Relaxed point defects in YSbI6 (R3)

Each is one defect in a periodic cell, named by the atoms that it adds and removes. Nearby atoms may have rearranged, and its site needn't be the most stable one. Unless it was free, the lattice is the bulk crystal's, which may come from another functional.

One I vacancy (I35Sb6Y6, charge +1), relaxed in r2SCAN+rVV10:
47
Lattice="3.7425 10.8036 -6.8955 11.2274 2.1607 6.8955 11.2274 -2.1607 -6.8955" pbc="T T T"
Y 14.662 8.602 -10.619
I 13.688 2.194 -8.602
I 13.877 6.545 -8.597
I 9.944 8.684 -8.617
I 23.516 10.81 -5.362
I 12.514 -0.091 -5.172
I 8.673 2.146 -5.225
I 16.154 2.098 -5.194
I 12.507 4.348 -5.193
I 19.99 4.37 -5.232
I 16.248 6.405 -5.212
I 8.761 6.458 -5.208
I 12.451 8.609 -5.228
I 19.867 8.639 -5.243
I 16.243 10.842 -5.227
I 8.794 10.886 -5.22
I 5.074 8.67 -5.077
Sb 7.399 0.039 -3.461
Sb 15.118 0.094 -3.523
Y 7.509 4.321 -3.482
Y 22.454 4.328 -3.484
Sb 11.211 6.484 -3.461
Sb 18.729 6.477 -3.458
Y 11.304 10.773 -3.482
Y 18.69 10.79 -3.453
Y 14.931 4.408 -3.39
Sb 3.761 6.44 -3.432
I 10.004 -0.139 -1.763
I 17.49 -0.017 -1.752
I 6.282 2.154 -1.724
I 13.821 2.163 -1.705
I 21.269 2.171 -1.728
I 9.957 4.346 -1.72
I 17.438 4.339 -1.728
I 21.191 6.439 -1.716
I 13.679 6.478 -1.668
I 17.51 8.635 -1.71
I 10.025 8.667 -1.724
I 13.73 10.839 -1.711
I 6.214 6.351 -1.643
I 8.777 2.11 1.662
I 16.202 2.168 1.711
I 12.439 4.324 1.675
I 16.243 6.535 1.683
I 12.532 8.635 1.71
Sb 11.249 2.176 3.424
I 13.696 2.112 5.195

One I vacancy (I35Sb6Y6, charge -1), relaxed in r2SCAN+rVV10:
47
Lattice="3.7425 10.8036 -6.8955 11.2274 2.1607 6.8955 11.2274 -2.1607 -6.8955" pbc="T T T"
I 12.612 8.702 -12.085
Y 15.179 8.812 -10.437
I 13.722 2.279 -8.63
I 9.976 4.265 -8.588
I 14.08 6.676 -8.572
I 9.998 8.652 -8.628
I 12.407 0.073 -5.489
I 16.337 2.314 -5.348
I 12.531 4.418 -5.309
I 8.701 2.147 -5.224
I 5.015 4.395 -5.191
I 19.989 4.407 -5.193
I 8.79 6.393 -5.222
I 19.856 8.606 -5.201
I 5.068 8.689 -5.182
I 12.406 8.676 -5.164
I 8.623 10.653 -5.161
I 16.266 10.855 -5.219
I 16.231 6.536 -5.116
Y 15.019 4.132 -3.575
Sb 7.557 -0.017 -3.451
Y 7.517 4.314 -3.468
Y 22.479 4.369 -3.488
Sb 11.297 6.461 -3.46
Y 18.739 10.81 -3.459
Sb 14.377 -0.383 -3.432
Sb 18.659 6.47 -3.424
Sb 3.82 6.551 -3.437
Y 11.039 10.832 -3.412
I 13.612 2.115 -1.817
I 21.228 2.192 -1.773
I 6.298 6.481 -1.754
I 10.07 -0.004 -1.719
I 6.324 2.15 -1.711
I 9.957 4.333 -1.718
I 17.403 4.335 -1.683
I 13.734 6.331 -1.746
I 17.538 8.692 -1.676
I 13.634 10.877 -1.73
I 17.136 -0.285 -1.614
I 10.1 8.554 -1.644
I 8.674 2.122 1.734
I 16.322 2.105 1.697
I 12.408 4.334 1.675
I 12.549 8.68 1.713
Sb 11.169 2.148 3.418
I 13.691 2.123 5.143

One I vacancy (I35Sb6Y6, charge -2, atomic moments summing to 0.5 μB), relaxed in r2SCAN+rVV10:
47
Lattice="3.7425 10.8036 -6.8955 11.2274 2.1607 6.8955 11.2274 -2.1607 -6.8955" pbc="T T T"
I 12.617 8.732 -12.002
Y 15.217 8.844 -10.402
I 9.931 8.704 -8.654
I 13.739 2.276 -8.631
I 10.002 4.304 -8.593
I 14.107 6.611 -8.595
I 12.413 0.066 -5.518
I 16.38 2.363 -5.368
I 12.569 4.436 -5.331
I 8.748 2.18 -5.206
I 5.053 4.374 -5.219
I 20.013 4.418 -5.188
I 8.819 6.4 -5.225
I 19.832 8.608 -5.226
I 5.059 8.674 -5.212
I 12.402 8.666 -5.171
I 8.641 10.607 -5.201
I 16.258 6.545 -5.134
I 16.093 10.744 -5.032
Y 15.055 4.153 -3.579
Sb 14.435 -0.388 -3.506
Y 7.534 4.293 -3.477
Y 22.484 4.365 -3.463
Sb 11.31 6.444 -3.471
Sb 3.854 6.552 -3.458
Y 18.721 10.885 -3.539
Sb 7.538 0.043 -3.415
Sb 18.673 6.509 -3.411
Y 11.034 10.814 -3.428
I 13.65 2.115 -1.91
I 6.339 6.518 -1.788
I 6.274 2.226 -1.701
I 21.192 2.233 -1.74
I 9.986 4.315 -1.726
I 17.418 4.349 -1.677
I 13.75 6.333 -1.745
I 10.11 8.535 -1.651
I 17.553 8.696 -1.682
I 13.561 10.906 -1.666
I 17.095 -0.33 -1.628
I 10.443 -0.181 -1.474
I 15.891 2.073 1.465
I 12.367 4.314 1.699
I 12.561 8.663 1.719
I 8.638 2.128 1.754
Sb 11.135 2.143 3.467
I 13.644 2.117 5.167

One Y vacancy (I36Sb6Y5, charge -3), relaxed in r2SCAN+rVV10:
47
Lattice="3.7425 10.8036 -6.8955 11.2274 2.1607 6.8955 11.2274 -2.1607 -6.8955" pbc="T T T"
I 12.514 8.684 -12.089
I 13.671 2.181 -8.598
I 13.815 6.507 -8.646
I 9.947 8.636 -8.618
I 17.407 8.693 -8.641
I 12.492 -0.046 -5.203
I 8.778 2.155 -5.193
I 16.199 2.217 -5.241
I 12.507 4.391 -5.243
I 20.013 4.362 -5.185
I 8.768 6.415 -5.206
I 16.245 6.477 -5.215
I 4.962 8.624 -5.245
I 19.914 8.632 -5.218
I 12.399 8.661 -5.213
I 8.74 10.804 -5.225
I 16.221 10.832 -5.215
Sb 7.779 -0.151 -3.466
Sb 14.687 -0.153 -3.474
Y 7.399 4.257 -3.47
Y 14.997 4.256 -3.517
Sb 11.222 6.466 -3.481
Sb 18.706 6.501 -3.47
Sb 3.782 6.794 -3.469
Y 18.765 10.862 -3.51
Y 22.535 4.343 -3.423
Y 11.16 10.851 -3.441
I 6.287 6.51 -1.765
I 9.971 -0.068 -1.723
I 17.479 -0.079 -1.685
I 6.298 2.213 -1.668
I 13.716 2.198 -1.743
I 21.242 2.16 -1.729
I 9.942 4.364 -1.738
I 17.438 4.367 -1.722
I 13.721 6.406 -1.735
I 21.176 6.438 -1.708
I 10.036 8.639 -1.716
I 17.533 8.67 -1.739
I 13.69 10.815 -1.733
I 16.274 6.479 1.649
I 8.758 2.12 1.685
I 16.191 2.127 1.672
I 12.417 4.307 1.689
I 12.476 8.62 1.682
Sb 11.212 2.14 3.439
I 13.679 2.084 5.2

One Y vacancy (I36Sb6Y5, charge -2, atomic moments summing to 0.7 μB), relaxed in r2SCAN+rVV10:
47
Lattice="3.7425 10.8036 -6.8955 11.2274 2.1607 6.8955 11.2274 -2.1607 -6.8955" pbc="T T T"
I 12.507 8.687 -12.095
I 13.81 6.505 -8.681
I 17.391 8.717 -8.668
I 13.702 2.214 -8.602
I 9.976 8.638 -8.637
I 12.501 -0.047 -5.226
I 8.77 2.145 -5.182
I 16.189 2.206 -5.237
I 12.505 4.397 -5.242
I 20.025 4.37 -5.187
I 8.757 6.42 -5.208
I 16.253 6.477 -5.218
I 4.908 8.632 -5.227
I 19.909 8.633 -5.231
I 12.389 8.653 -5.205
I 8.729 10.817 -5.213
I 16.232 10.843 -5.218
Sb 7.758 -0.154 -3.463
Sb 14.715 -0.118 -3.486
Y 7.427 4.268 -3.466
Y 14.995 4.274 -3.516
Sb 11.219 6.466 -3.474
Sb 18.711 6.503 -3.468
Sb 3.763 6.76 -3.467
Y 18.757 10.849 -3.51
Y 22.52 4.336 -3.421
Y 11.164 10.845 -3.439
I 13.718 2.196 -1.751
I 6.267 6.509 -1.769
I 9.978 -0.154 -1.738
I 17.438 -0.076 -1.694
I 6.3 2.175 -1.706
I 21.26 2.168 -1.714
I 9.939 4.352 -1.724
I 17.433 4.375 -1.717
I 13.71 6.407 -1.733
I 21.188 6.442 -1.709
I 10.026 8.64 -1.712
I 17.547 8.673 -1.727
I 13.678 10.828 -1.721
I 8.764 2.113 1.686
I 16.241 2.122 1.684
I 12.429 4.311 1.7
I 16.25 6.496 1.689
I 12.505 8.63 1.696
Sb 11.216 2.143 3.44
I 13.691 2.073 5.203

One Sb vacancy (I36Sb5Y6, charge -3), relaxed in r2SCAN+rVV10:
47
Lattice="3.7425 10.8036 -6.8955 11.2274 2.1607 6.8955 11.2274 -2.1607 -6.8955" pbc="T T T"
Y 14.971 8.352 -10.369
I 9.938 8.689 -8.62
I 17.453 8.69 -8.596
I 13.636 2.162 -8.505
I 13.761 6.551 -8.506
I 5 8.678 -5.274
I 8.705 2.189 -5.17
I 16.141 2.152 -5.228
I 12.499 4.365 -5.237
I 16.253 6.443 -5.217
I 8.764 6.457 -5.221
I 19.932 8.628 -5.201
I 12.413 8.664 -5.209
I 16.249 10.845 -5.223
I 8.747 10.863 -5.22
I 23.735 10.878 -5.247
I 12.46 -0.04 -5.131
I 20.011 4.331 -5.136
Sb 7.572 0.045 -3.472
Sb 14.889 -0.017 -3.486
Y 14.974 4.333 -3.504
Y 7.229 4.456 -3.465
Y 22.698 4.479 -3.473
Sb 11.18 6.432 -3.469
Sb 18.761 6.432 -3.47
Y 11.223 10.79 -3.453
Y 18.718 10.81 -3.47
I 10.004 -0.037 -1.784
I 21.229 2.187 -1.796
I 9.945 4.319 -1.807
I 17.431 4.324 -1.751
I 9.987 8.638 -1.753
I 17.439 -0.073 -1.709
I 6.306 2.146 -1.7
I 13.782 2.191 -1.717
I 13.702 6.397 -1.718
I 21.166 6.443 -1.689
I 17.527 8.668 -1.726
I 13.677 10.86 -1.713
I 6.27 6.404 -1.598
I 16.252 6.491 1.612
I 12.462 8.622 1.612
I 8.743 2.113 1.67
I 16.25 2.105 1.674
I 12.419 4.307 1.658
Sb 11.215 2.23 3.44
I 13.702 2.159 5.134

One Sb vacancy (I36Sb5Y6, charge -2, atomic moments summing to 0.6 μB), relaxed in r2SCAN+rVV10:
47
Lattice="3.7425 10.8036 -6.8955 11.2274 2.1607 6.8955 11.2274 -2.1607 -6.8955" pbc="T T T"
Y 14.969 8.407 -10.372
I 9.949 8.689 -8.619
I 17.451 8.677 -8.608
I 13.668 2.239 -8.539
I 13.827 6.484 -8.542
I 4.922 8.614 -5.27
I 12.479 -0.064 -5.175
I 8.68 2.195 -5.177
I 16.152 2.15 -5.211
I 12.494 4.367 -5.228
I 20.014 4.354 -5.159
I 16.257 6.44 -5.211
I 8.757 6.464 -5.209
I 19.938 8.629 -5.198
I 12.416 8.652 -5.215
I 8.739 10.848 -5.219
I 16.251 10.847 -5.221
I 23.727 10.869 -5.24
Sb 7.548 0.032 -3.473
Sb 14.908 -0.018 -3.478
Y 14.971 4.33 -3.491
Y 7.278 4.431 -3.462
Y 22.656 4.453 -3.475
Sb 11.19 6.443 -3.468
Sb 18.749 6.453 -3.462
Y 11.219 10.792 -3.465
Y 18.723 10.813 -3.473
I 9.994 -0.063 -1.774
I 21.264 2.202 -1.777
I 9.922 4.342 -1.78
I 17.436 -0.074 -1.71
I 6.299 2.146 -1.706
I 13.766 2.18 -1.727
I 17.424 4.344 -1.727
I 13.696 6.403 -1.72
I 21.177 6.448 -1.699
I 10.002 8.641 -1.734
I 17.526 8.671 -1.73
I 13.671 10.863 -1.721
I 6.184 6.388 -1.631
I 16.239 6.572 1.63
I 12.545 8.596 1.625
I 8.746 2.115 1.672
I 16.247 2.121 1.678
I 12.433 4.309 1.668
Sb 11.217 2.213 3.432
I 13.7 2.138 5.156

One interstitial I atom (I37Sb6Y6, charge +1), loosely relaxed in r2SCAN+rVV10:
49
Lattice="3.7425 10.8036 -6.8955 11.2274 2.1607 6.8955 11.2274 -2.1607 -6.8955" pbc="T T T"
I 12.525 8.46 -12.012
Y 15.016 8.446 -10.223
I 10.072 8.767 -8.662
I 17.514 8.606 -8.56
I 13.548 2.126 -8.534
I 13.645 6.437 -8.502
I 7.843 2.803 -5.611
I 12.659 -0.437 -5.304
I 16.071 2.083 -5.26
I 19.969 4.34 -5.301
I 12.474 4.536 -5.263
I 16.305 10.764 -5.264
I 10.271 1.446 -5.235
I 16.204 6.516 -5.174
I 12.447 8.62 -5.17
I 19.99 8.595 -5.213
I 8.808 10.841 -5.176
I 4.925 8.488 -5.117
I 4.884 4.328 -4.996
I 8.672 6.66 -4.951
Sb 7.62 -0.121 -3.481
Y 22.41 4.224 -3.53
Y 14.914 4.326 -3.54
Sb 18.729 6.448 -3.519
Y 11.292 10.806 -3.455
Y 18.738 10.755 -3.515
Sb 15.088 -0.013 -3.368
Sb 11.246 6.548 -3.369
Sb 3.575 6.434 -3.341
Y 7.379 4.55 -3.172
I 21.195 2.033 -1.859
I 17.428 4.216 -1.937
I 13.716 2.142 -1.787
I 21.191 6.368 -1.772
I 17.499 -0.003 -1.703
I 6.425 2.094 -1.684
I 9.977 4.288 -1.746
I 13.751 6.404 -1.674
I 17.672 8.616 -1.657
I 13.76 10.816 -1.726
I 10 -0.225 -1.612
I 10.121 8.717 -1.609
I 6.014 6.501 -1.457
I 8.815 2.069 1.638
I 12.486 4.265 1.65
I 16.339 2.045 1.669
I 12.495 8.555 1.691
Sb 11.281 2.086 3.364
I 13.762 2.066 5.135

One interstitial I atom (I37Sb6Y6, charge -1), loosely relaxed in r2SCAN+rVV10:
49
Lattice="3.7425 10.8036 -6.8955 11.2274 2.1607 6.8955 11.2274 -2.1607 -6.8955" pbc="T T T"
Y 15.09 8.576 -10.427
I 13.837 6.478 -8.777
I 9.981 8.655 -8.71
I 17.531 8.718 -8.646
I 13.14 2.705 -8.268
I 16.123 6.445 -5.443
I 19.951 8.763 -5.38
I 16.3 11.156 -5.38
I 12.573 -0.025 -5.267
I 16.158 2.194 -5.321
I 19.942 4.451 -5.329
I 5.053 8.707 -5.26
I 23.843 10.846 -5.296
I 8.751 2.177 -5.228
I 12.463 8.681 -5.198
I 8.827 10.85 -5.213
I 12.405 4.452 -5.128
I 8.857 6.469 -5.076
Sb 18.608 6.623 -3.715
Y 18.804 10.98 -3.653
Y 14.974 4.384 -3.552
Sb 3.871 6.178 -3.622
Sb 7.696 -0.041 -3.468
Sb 15.018 0.036 -3.53
Y 7.27 4.208 -3.505
Y 22.317 4.492 -3.444
Sb 11.215 6.512 -3.36
Y 11.289 10.813 -3.444
I 4.353 3.227 -3.315
I 17.276 8.865 -2.246
I 17.489 4.468 -1.899
I 10.156 -0.097 -1.768
I 17.507 0.042 -1.781
I 13.846 2.216 -1.785
I 9.903 4.405 -1.755
I 6.252 6.47 -1.783
I 20.936 6.667 -1.841
I 2.599 0.006 -1.744
I 21.187 2.258 -1.731
I 13.746 10.893 -1.701
I 13.812 6.381 -1.649
I 10.057 8.757 -1.65
I 6.949 1.956 -1.364
I 16.857 7.254 0.95
I 16.47 2.192 1.55
I 12.556 8.544 1.602
I 12.264 4.452 1.687
I 8.855 2.174 1.767
Sb 11.269 2.272 3.467

One interstitial I atom (I37Sb6Y6, charge -2, atomic moments summing to 0.5 μB), loosely relaxed in r2SCAN+rVV10:
49
Lattice="3.7425 10.8036 -6.8955 11.2274 2.1607 6.8955 11.2274 -2.1607 -6.8955" pbc="T T T"
Y 14.91 8.621 -10.4
I 13.844 6.367 -8.788
I 17.54 8.612 -8.763
I 9.902 8.752 -8.749
I 13.237 2.574 -8.291
I 5.724 5.157 -5.946
I 16.154 6.428 -5.415
I 19.914 8.709 -5.398
I 12.532 -0.104 -5.309
I 16.139 2.178 -5.332
I 19.969 4.429 -5.301
I 8.856 10.845 -5.271
I 16.16 11.111 -5.298
I 8.862 2.243 -5.185
I 12.471 4.52 -5.2
I 4.927 8.684 -5.239
I 12.488 8.75 -5.236
I 23.693 10.941 -5.241
I 8.914 6.539 -5.064
Y 18.797 11.033 -3.764
Sb 18.622 6.617 -3.682
Sb 14.957 -0.039 -3.568
Sb 3.917 6.136 -3.632
Y 7.353 4.225 -3.511
Y 14.987 4.335 -3.542
Y 11.29 10.837 -3.456
Sb 7.455 0.23 -3.422
I 4.5 3.104 -3.404
Y 22.339 4.456 -3.404
Sb 11.29 6.567 -3.385
I 17.323 8.881 -2.256
I 13.691 2.166 -1.919
I 17.49 4.426 -1.876
I 17.443 -0.006 -1.799
I 10.009 4.482 -1.761
I 6.273 6.469 -1.788
I 20.998 6.679 -1.834
I 2.63 -0.013 -1.734
I 10.087 8.758 -1.653
I 13.706 10.887 -1.655
I 10.298 -0.185 -1.581
I 21.187 2.28 -1.646
I 13.871 6.362 -1.636
I 7.143 2.161 -1.203
I 16.103 2.085 1.173
I 12.574 8.485 1.617
I 12.306 4.415 1.762
I 8.845 2.278 1.893
Sb 11.277 2.256 3.563

One interstitial Y atom (I36Sb6Y7, charge +3), loosely relaxed in r2SCAN+rVV10:
49
Lattice="3.7425 10.8036 -6.8955 11.2274 2.1607 6.8955 11.2274 -2.1607 -6.8955" pbc="T T T"
Y 14.833 8.73 -10.359
I 13.69 2.216 -8.595
I 13.75 6.487 -8.636
I 17.423 8.629 -8.575
I 9.965 8.67 -8.633
I 8.706 2.138 -5.261
I 8.712 6.455 -5.274
I 4.98 8.685 -5.261
I 8.775 10.79 -5.259
I 23.697 10.838 -5.253
I 12.501 -0.017 -5.199
I 16.188 2.145 -5.221
I 12.505 4.371 -5.208
I 19.973 4.363 -5.234
I 16.235 6.451 -5.222
I 12.46 8.625 -5.177
I 19.931 8.631 -5.223
I 16.242 10.852 -5.234
Sb 7.442 -0.037 -3.473
Y 7.491 4.156 -3.493
Y 15.05 4.367 -3.456
Sb 3.559 6.382 -3.462
Sb 11.394 6.385 -3.462
Sb 18.73 6.511 -3.46
Y 7.484 8.64 -3.478
Y 18.707 10.796 -3.488
Y 11.374 10.89 -3.468
Sb 14.97 0.191 -3.45
Y 22.367 4.276 -3.449
I 9.958 -0.048 -1.66
I 17.444 -0.025 -1.733
I 21.268 2.143 -1.685
I 6.256 2.156 -1.691
I 13.771 2.168 -1.719
I 9.953 4.339 -1.742
I 17.443 4.363 -1.705
I 6.278 6.445 -1.685
I 13.677 6.43 -1.677
I 21.192 6.454 -1.717
I 17.495 8.649 -1.733
I 9.983 8.695 -1.678
I 13.71 10.824 -1.671
I 8.756 2.145 1.645
I 16.26 2.136 1.685
I 12.448 4.318 1.709
I 16.214 6.515 1.696
I 12.492 8.605 1.691
Sb 11.277 2.177 3.425
I 13.709 2.138 5.161

One interstitial Y atom (I36Sb6Y7, charge +2, atomic moments summing to 0.5 μB), relaxed in r2SCAN+rVV10:
49
Lattice="3.7425 10.8036 -6.8955 11.2274 2.1607 6.8955 11.2274 -2.1607 -6.8955" pbc="T T T"
Y 14.912 8.714 -10.338
I 13.669 6.443 -8.686
I 13.626 2.179 -8.617
I 9.968 8.682 -8.614
I 17.329 8.323 -8.478
I 16.284 2.445 -5.589
I 8.729 2.114 -5.266
I 19.938 4.412 -5.258
I 8.69 6.446 -5.262
I 4.983 8.649 -5.253
I 12.512 4.372 -5.25
I 12.442 8.642 -5.182
I 19.942 8.672 -5.205
I 8.735 10.806 -5.17
I 23.748 10.828 -5.237
I 16.262 10.88 -5.238
I 12.551 -0.004 -5.115
I 16.188 6.595 -5.139
Y 15.13 4.237 -3.598
Sb 7.489 -0.047 -3.462
Y 7.494 4.147 -3.508
Y 22.311 4.273 -3.464
Sb 3.532 6.35 -3.452
Sb 11.429 6.369 -3.482
Sb 18.689 6.545 -3.468
Y 7.469 8.634 -3.475
Y 18.718 10.831 -3.472
Y 11.316 10.887 -3.439
Sb 14.983 0.313 -3.262
I 9.963 4.318 -1.762
I 6.29 6.415 -1.762
I 13.718 6.396 -1.755
I 6.302 2.127 -1.679
I 21.233 2.133 -1.695
I 17.458 4.374 -1.733
I 21.186 6.455 -1.725
I 9.967 8.665 -1.689
I 17.509 8.686 -1.706
I 13.717 10.789 -1.695
I 9.98 -0.066 -1.642
I 17.506 -0.03 -1.644
I 13.771 2.309 -1.622
I 8.745 2.135 1.668
I 16.29 2.152 1.702
I 12.394 4.314 1.695
I 16.194 6.448 1.709
I 12.481 8.563 1.665
Sb 11.251 2.165 3.427
I 13.697 2.158 5.174

One interstitial Sb atom (I36Sb7Y6, charge +3), loosely relaxed in r2SCAN+rVV10:
49
Lattice="3.7425 10.8036 -6.8955 11.2274 2.1607 6.8955 11.2274 -2.1607 -6.8955" pbc="T T T"
Y 14.834 8.732 -10.362
I 13.707 2.227 -8.603
I 13.754 6.487 -8.642
I 17.413 8.624 -8.57
I 9.967 8.665 -8.637
I 8.698 2.139 -5.263
I 8.688 6.459 -5.275
I 5.002 8.703 -5.268
I 8.781 10.77 -5.259
I 23.692 10.838 -5.252
I 12.504 -0.017 -5.199
I 16.188 2.134 -5.226
I 12.488 4.374 -5.211
I 19.98 4.364 -5.23
I 16.231 6.445 -5.22
I 12.461 8.627 -5.174
I 19.931 8.627 -5.218
I 16.242 10.848 -5.236
Sb 7.439 -0.038 -3.473
Sb 14.972 0.171 -3.453
Y 7.487 4.157 -3.489
Y 22.381 4.286 -3.453
Y 15.037 4.358 -3.461
Sb 3.58 6.395 -3.471
Sb 11.373 6.395 -3.463
Sb 18.724 6.506 -3.458
Sb 7.484 8.64 -3.466
Y 18.708 10.793 -3.49
Y 11.378 10.889 -3.462
I 9.952 -0.049 -1.661
I 17.444 -0.024 -1.733
I 6.254 2.152 -1.683
I 13.765 2.154 -1.726
I 21.283 2.15 -1.689
I 9.952 4.339 -1.743
I 17.43 4.36 -1.707
I 6.281 6.44 -1.675
I 13.667 6.43 -1.685
I 21.187 6.45 -1.713
I 17.493 8.649 -1.735
I 9.98 8.708 -1.666
I 13.716 10.832 -1.66
I 8.762 2.149 1.655
I 16.258 2.133 1.682
I 12.454 4.321 1.706
I 16.214 6.512 1.694
I 12.497 8.617 1.686
Sb 11.287 2.183 3.428
I 13.719 2.138 5.161

One interstitial Sb atom (I36Sb7Y6, charge +2, atomic moments summing to 0.5 μB), loosely relaxed in r2SCAN+rVV10:
49
Lattice="3.7425 10.8036 -6.8955 11.2274 2.1607 6.8955 11.2274 -2.1607 -6.8955" pbc="T T T"
Y 14.78 8.703 -10.446
I 13.682 6.517 -8.668
I 9.939 8.676 -8.652
I 13.694 2.254 -8.61
I 17.322 8.637 -8.6
I 4.623 8.706 -5.406
I 16.23 10.858 -5.255
I 23.589 10.9 -5.286
I 12.492 -0.017 -5.22
I 16.206 2.066 -5.246
I 8.672 2.182 -5.238
I 5.031 4.409 -5.198
I 12.516 4.351 -5.183
I 19.989 4.372 -5.216
I 16.244 6.425 -5.225
I 8.765 6.477 -5.168
I 12.501 8.602 -5.173
I 19.897 8.634 -5.237
I 8.793 10.723 -5.232
Sb 7.402 0.003 -3.484
Sb 14.953 0.086 -3.47
Y 15.062 4.29 -3.504
Sb 3.583 6.492 -3.52
Sb 18.729 6.499 -3.459
Y 18.685 10.799 -3.498
Y 7.488 4.21 -3.429
Y 22.41 4.301 -3.435
Sb 11.439 6.441 -3.358
Sb 7.488 8.608 -3.403
Y 11.381 10.826 -3.446
I 17.416 -0.09 -1.731
I 9.91 -0.05 -1.71
I 13.787 2.114 -1.741
I 6.23 2.177 -1.665
I 21.269 2.154 -1.703
I 17.465 4.322 -1.732
I 9.965 4.355 -1.696
I 13.817 6.36 -1.666
I 21.186 6.475 -1.711
I 17.507 8.655 -1.727
I 13.779 10.868 -1.73
I 6.241 6.451 -1.643
I 10.424 8.667 -1.493
I 8.755 2.133 1.668
I 16.203 2.159 1.674
I 12.465 4.362 1.689
I 12.486 8.596 1.67
Sb 11.283 2.202 3.407
I 13.719 2.143 5.159

I in place of one Y atom (I37Sb6Y5, charge +2), relaxed in r2SCAN+rVV10:
48
Lattice="3.7425 10.8036 -6.8955 11.2274 2.1607 6.8955 11.2274 -2.1607 -6.8955" pbc="T T T"
I 12.574 8.566 -11.972
I 14.983 8.629 -10.075
I 13.659 2.179 -8.637
I 9.924 8.658 -8.623
I 13.764 6.498 -8.391
I 17.426 8.638 -8.312
I 19.756 8.659 -5.485
I 12.541 4.439 -5.396
I 19.958 4.362 -5.295
I 16.05 2.043 -5.23
I 8.674 2.125 -5.21
I 4.997 4.454 -5.231
I 16.232 6.397 -5.218
I 8.724 6.466 -5.23
I 12.445 8.596 -5.226
I 8.712 10.858 -5.189
I 16.286 10.906 -5.229
I 5.054 8.685 -5.06
I 12.384 -0.033 -5.01
Y 11.276 10.785 -3.556
Y 7.525 4.327 -3.476
Y 14.923 4.337 -3.482
Y 22.423 4.348 -3.549
Sb 18.694 6.447 -3.524
Sb 11.204 6.504 -3.502
Y 18.714 10.774 -3.489
Sb 7.444 0.015 -3.429
Sb 15.038 0.022 -3.392
Sb 3.754 6.399 -3.439
I 17.56 0.016 -1.814
I 6.234 2.141 -1.767
I 21.245 2.192 -1.788
I 9.988 4.333 -1.766
I 17.445 4.377 -1.789
I 13.679 6.447 -1.753
I 21.181 6.488 -1.803
I 17.496 8.649 -1.758
I 10.067 8.654 -1.763
I 13.713 10.897 -1.78
I 13.833 2.197 -1.665
I 6.186 6.315 -1.631
I 9.982 -0.057 -1.403
I 8.854 1.941 1.36
I 16.397 2.072 1.65
I 12.461 4.363 1.622
I 12.555 8.652 1.672
Sb 11.282 2.211 3.369
I 13.696 2.16 5.102

I in place of one Y atom (I37Sb6Y5, charge -2), loosely relaxed in r2SCAN+rVV10:
48
Lattice="3.7425 10.8036 -6.8955 11.2274 2.1607 6.8955 11.2274 -2.1607 -6.8955" pbc="T T T"
I 17.275 8.771 -8.81
I 13.708 2.247 -8.714
I 14 6.528 -8.707
I 9.73 8.678 -8.432
I 13.088 0.344 -5.515
I 12.567 4.401 -5.252
I 20.035 4.404 -5.262
I 5.261 8.396 -5.335
I 10.811 -1.322 -5.161
I 16.358 2.241 -5.185
I 8.832 6.321 -5.192
I 16.27 6.467 -5.22
I 12.433 8.586 -5.151
I 19.811 8.644 -5.223
I 16.134 10.812 -5.194
I 8.674 2.03 -5.106
I 8.809 10.771 -5.107
I 23.191 10.432 -4.868
Y 7.438 4.227 -3.466
Y 15.046 4.275 -3.499
Y 22.549 4.396 -3.527
Sb 18.718 6.466 -3.465
Sb 3.896 6.741 -3.524
Y 18.621 10.823 -3.467
Sb 11.253 6.395 -3.431
Y 11.256 10.753 -3.369
Sb 15.009 -0.129 -3.286
Sb 7.486 -0.072 -3.181
I 21.189 2.262 -1.84
I 13.793 2.179 -1.719
I 9.967 4.253 -1.726
I 17.483 4.34 -1.708
I 6.321 6.436 -1.734
I 13.753 6.373 -1.704
I 21.228 6.47 -1.748
I 10.059 8.576 -1.672
I 17.493 8.583 -1.732
I 6.185 2.194 -1.615
I 13.73 10.872 -1.645
I 17.531 -0.15 -1.545
I 9.727 -0.089 -1.498
I 12.582 8.613 1.602
I 12.419 4.294 1.662
I 16.303 6.365 1.679
I 8.679 2.125 1.772
I 16.103 2.12 1.767
Sb 11.174 2.195 3.444
I 13.614 2.102 5.219

I in place of one Y atom (I37Sb6Y5, charge -4), loosely relaxed in r2SCAN+rVV10:
48
Lattice="3.7425 10.8036 -6.8955 11.2274 2.1607 6.8955 11.2274 -2.1607 -6.8955" pbc="T T T"
I 14.056 6.569 -9.036
I 13.598 2.072 -8.458
I 9.932 8.455 -8.498
I 17.442 8.858 -8.388
I 12.675 5.226 -5.791
I 5.027 7.96 -5.586
I 16.228 2.154 -5.278
I 8.689 6.305 -5.265
I 16.271 6.308 -5.278
I 12.228 -1.303 -5.168
I 8.629 1.934 -5.222
I 20.065 4.184 -5.231
I 19.982 8.592 -5.238
I 23.517 10.684 -5.181
I 12.325 8.937 -5.132
I 8.638 10.793 -5.135
I 16.197 10.76 -5.124
I 12.321 2.141 -4.166
Sb 14.19 -0.123 -3.589
Y 14.676 4.031 -3.641
Sb 18.667 6.32 -3.569
Sb 3.788 6.508 -3.554
Sb 11.21 6.63 -3.608
Y 7.44 4.116 -3.48
Y 18.769 10.664 -3.45
Sb 7.74 -0.315 -3.334
Y 22.492 4.217 -3.344
Y 10.989 11.012 -3.328
I 17.35 4.299 -1.931
I 13.699 6.441 -1.915
I 10.006 4.384 -1.845
I 6.287 6.385 -1.831
I 17.485 8.437 -1.791
I 21.123 6.292 -1.669
I 9.947 8.674 -1.692
I 10.018 -0.218 -1.644
I 17.403 0.088 -1.635
I 6.399 2.134 -1.558
I 21.224 2.065 -1.623
I 13.573 10.789 -1.649
I 14.301 2.402 -1.162
I 8.768 2.145 1.741
I 16.255 6.126 1.698
I 12.441 8.418 1.669
I 12.427 4.2 1.795
I 16.229 2.048 1.941
Sb 11.185 2.051 3.531
I 13.69 1.891 5.253
